Relaxed point defects in Pt3Ag2 (R-3m)

Each is one defect in a periodic cell, named by the atoms that it adds and removes. Nearby atoms may have rearranged, and its site needn't be the most stable one. Unless it was free, the lattice is the bulk crystal's, which may come from another functional.

One interstitial Be atom (Ag26BePt39), relaxed in r2SCAN with the lattice free:
66
Lattice="9.7402 2.4101 0 -16.6975 4.8202 0 -27.8292 8.0336 11.9667" pbc="T T T"
Pt -6.957 2.389 0.003
Pt -8.348 4.792 0.003
Pt 0.007 4.795 0.003
Ag -4.197 4.001 2.345
Ag -1.374 3.998 2.346
Ag 4.164 4.002 2.346
Ag -19.478 6.402 2.346
Ag -16.674 6.42 2.345
Ag -11.125 6.376 2.345
Ag -8.349 6.386 2.346
Ag -12.527 3.98 2.401
Ag -9.738 3.984 2.404
Ag -6.961 3.997 2.404
Ag 1.401 3.995 2.404
Ag -13.898 6.403 2.401
Ag -5.571 6.414 2.401
Pt -18 5.553 4.641
Pt -11.212 7.957 4.641
Pt -19.482 8.106 4.641
Pt -15.293 5.609 4.786
Pt -12.517 5.585 4.786
Pt -9.733 5.603 4.772
Pt -6.956 5.586 4.789
Pt -4.186 5.603 4.786
Pt -25.044 8.009 4.796
Pt -22.26 8.003 4.772
Pt -16.701 8.011 4.772
Pt -13.922 8.016 4.789
Pt -18.075 10.424 4.789
Be -19.478 6.402 5.971
Pt -30.61 9.616 7.147
Pt -23.663 7.196 7.156
Pt -15.293 7.198 7.153
Pt -12.515 7.204 7.17
Pt -27.838 9.61 7.153
Pt -25.03 9.612 7.156
Pt -22.26 9.628 7.153
Pt -19.483 9.611 7.17
Pt -16.698 9.63 7.156
Pt -23.654 12.032 7.17
Pt -9.734 7.108 7.301
Pt -20.956 7.251 7.301
Pt -18.004 7.257 7.301
Ag -29.217 8.82 9.538
Ag -26.429 8.824 9.541
Ag -23.645 8.801 9.541
Ag -15.317 8.812 9.541
Ag -30.617 11.219 9.538
Ag -22.254 11.218 9.538
Ag -20.867 8.828 9.596
Ag -18.091 8.839 9.597
Ag -36.175 11.222 9.596
Ag -33.38 11.212 9.596
Ag -27.842 11.216 9.596
Ag -25.018 11.213 9.597
Ag -29.239 13.615 9.597
Pt -31.999 10.415 11.939
Pt -29.222 10.419 11.939
Pt -23.647 10.411 11.95
Pt -20.867 10.422 11.939
Pt -18.082 10.428 11.95
Pt -30.619 12.829 11.95
Pt -26.425 10.419 11.959
Pt -41.741 12.829 11.954
Pt -38.963 12.82 11.959
Pt -33.398 12.837 11.959
